Relaxed surfaces of Ag2CdSiTe4 (Pc)

Miller indices refer to the conventional cell with roughly a = 7.3 Å, b = 7.7 Å, c = 11.6 Å, beta = 129.3°. A slab's termination, or an adsorbate's site, needn't be the most stable one. Unless it was free, the lattice is the bulk crystal's, which may come from another functional.

A (010) slab (8 Ag, 4 Cd, 4 Si and 16 Te atoms), relaxed in r2SCAN:
32
Lattice="7.3696 0 0 -0.0267 8.9194 0 0 0 27.1738" pbc="T T F"
Te 4.429 7.018 6.956
Te 4.492 2.183 7.177
Te 1.172 8.749 8.001
Cd 7.04 2.129 8.24
Ag 6.756 6.486 8.163
Si 3.724 0.06 8.344
Ag 4.052 4.717 8.463
Te 1.069 4.471 8.876
Ag 7.335 8.84 10.522
Te 4.571 0.092 10.747
Te 4.881 4.434 11.128
Si 0.052 4.495 11.187
Te 0.805 2.315 12.238
Cd 3.657 6.745 12.191
Ag 3.574 2.233 12.259
Te 0.8 6.659 12.266
Te 4.498 2.199 14.907
Ag 7.246 6.692 14.915
Te 4.477 6.775 14.935
Cd 7.355 2.285 14.983
Si 3.75 0.035 15.987
Te 1.183 8.893 16.045
Te 0.873 4.551 16.427
Ag 3.663 4.38 16.651
Te 4.767 0.011 18.298
Ag 0.381 0.257 18.71
Si 0.026 4.52 18.83
Cd 3.342 6.589 18.933
Ag 3.085 2.026 19.011
Te 4.87 4.289 19.173
Te 0.794 6.642 19.997
Te 0.758 2.558 20.218

A (011) slab (8 Ag, 4 Cd, 4 Si and 16 Te atoms), relaxed in r2SCAN with the first 12 atoms held:
32
Lattice="7.3696 0 0 -0.0267 11.7767 0 0 0 24.8686" pbc="T T F"
Te 4.503 6.818 10.435
Ag 7.264 6.693 10.575
Te 0.831 1.71 11.34
Ag 3.592 1.553 11.443
Te 4.583 10.749 11.689
Ag 0.02 10.794 11.844
Ag 3.718 5.923 13.024
Te 0.911 6.07 13.092
Te 4.494 3.235 13.495
Cd 7.335 3.438 13.455
Cd 3.637 10.002 14.238
Te 0.796 9.932 14.434
Te 0.748 1.195 7.187
Te 4.455 9.795 7.635
Ag 3.237 0.425 7.992
Cd 6.989 10.72 8.339
Te 0.576 4.954 8.469
Te 4.773 2.504 8.993
Si 7.331 2.612 9.134
Cd 3.213 4.78 9.146
Te 1.144 9.052 9.931
Si 3.669 9.167 9.947
Si 7.346 7.575 14.936
Te 4.808 7.561 15.01
Ag 6.963 0.213 15.722
Si 3.687 2.389 15.779
Te 1.112 2.452 15.867
Te 4.351 0.023 16.31
Ag 3.225 5.958 16.698
Ag 6.973 4.569 16.941
Te 0.784 7.011 17.211
Te 4.484 3.767 17.688

A (032) slab (20 Ag, 10 Cd, 10 Si and 40 Te atoms), relaxed in r2SCAN with the first 47 atoms held:
80
Lattice="7.3696 0 0 -0.08 30.8633 0 0 0 27.6251" pbc="T T F"
Cd 3.611 14.743 11.43
Te 4.503 4.6 11.539
Te 1.147 6.938 11.485
Si 3.679 7.002 11.493
Ag -0.033 27.537 11.451
Ag 3.512 30.103 11.536
Te 0.751 30.277 11.464
Si -0.019 12.227 11.635
Te 0.769 14.637 11.609
Te 4.441 19.802 11.646
Cd 7.282 20.01 11.645
Ag 7.264 4.451 11.653
Te 4.819 12.202 11.694
Ag 3.665 22.531 11.69
Te 0.858 22.663 11.784
Te 4.583 8.224 13.512
Ag 0.02 8.239 13.673
Te 0.805 10.979 13.687
Te 1.12 18.503 13.707
Si 3.652 18.567 13.715
Cd 3.584 26.308 13.652
Ag 3.566 10.805 13.758
Te 4.476 16.165 13.761
Te 0.742 26.202 13.831
Te 4.494 0.504 13.868
Cd 7.335 0.712 13.867
Ag 3.718 3.233 13.913
Ag 7.237 16.016 13.875
Si -0.046 23.792 13.857
Te 4.792 23.767 13.916
Te 0.911 3.365 14.007
Te 4.556 19.789 15.734
Cd 3.637 7.01 15.875
Ag -0.007 19.804 15.896
Te 0.778 22.544 15.909
Te 1.094 30.068 15.929
Si 3.625 30.132 15.938
Ag 3.539 22.37 15.98
Te 4.45 27.731 15.984
Si 0.007 4.494 16.08
Te 4.845 4.469 16.139
Te 0.796 6.904 16.054
Te 4.467 12.069 16.091
Cd 7.309 12.277 16.09
Ag 3.692 14.798 16.135
Ag 7.21 27.581 16.098
Te 0.885 14.93 16.229
Te 4.349 27.262 7.186
Te 0.64 30.483 7.314
Ag 3.119 29.558 7.985
Cd 6.869 28.066 8.072
Te 4.174 23.7 9.171
Te 1.016 26.07 9.228
Te 4.752 0.613 9.288
Te 0.573 3.117 9.267
Te 4.454 8.082 9.346
Si 3.575 26.118 9.314
Si 7.31 0.691 9.46
Te 0.798 11.236 9.463
Cd 3.211 2.814 9.901
Ag 6.669 24.034 10.036
Cd 7.017 8.817 10.133
Ag 3.32 10.439 10.182
Te 4.488 27.485 11.255
Ag 7.062 1.071 17.409
Ag 3.262 2.598 17.505
Cd 3.317 17.986 17.482
Ag 6.954 8.683 17.72
Te 4.532 0.265 18.061
Te 0.793 3.456 18.19
Te 4.339 8.382 18.248
Si 3.684 10.805 18.178
Te 1.106 10.859 18.279
Si -0.02 16.139 18.288
Te 0.725 18.562 18.266
Te 4.809 15.925 18.508
Ag 7.017 12.776 19.716
Ag 3.06 13.998 19.823
Te 4.527 11.789 20.303
Te 0.734 15.169 20.457

A (100) slab (8 Ag, 4 Cd, 4 Si and 16 Te atoms), relaxed in r2SCAN with the first 12 atoms held:
32
Lattice="7.69 0 0 0 11.5531 0 0 0 24.8796" pbc="T T F"
Te 6.694 2.807 10.68
Te 0.996 8.584 10.68
Cd 5.251 5.13 11.367
Cd 2.439 10.907 11.367
Te 2.52 4.525 11.99
Te 5.17 10.301 11.99
Ag 6.546 1.075 12.89
Ag 1.144 6.852 12.89
Te 1.402 0.388 13.784
Te 6.288 6.165 13.784
Ag 2.496 2.914 14.24
Ag 5.194 8.69 14.24
Te 1.633 4.544 7.726
Te 6.057 10.321 7.726
Ag 0.503 0.215 8.295
Ag 7.187 5.991 8.295
Ag 5.515 1.137 8.94
Ag 2.175 6.913 8.94
Te 2.682 1.296 9.328
Te 5.008 7.072 9.328
Si 1.415 3.416 9.992
Si 6.275 9.193 9.992
Te 5.148 2.416 14.845
Te 2.542 8.192 14.845
Si 6.355 4.499 15.74
Si 1.335 10.276 15.74
Cd 4.931 0.11 16.46
Te 0.964 3.777 16.474
Cd 2.759 5.886 16.46
Te 6.726 9.554 16.474
Te 5.193 5.434 17.699
Te 2.497 11.211 17.699
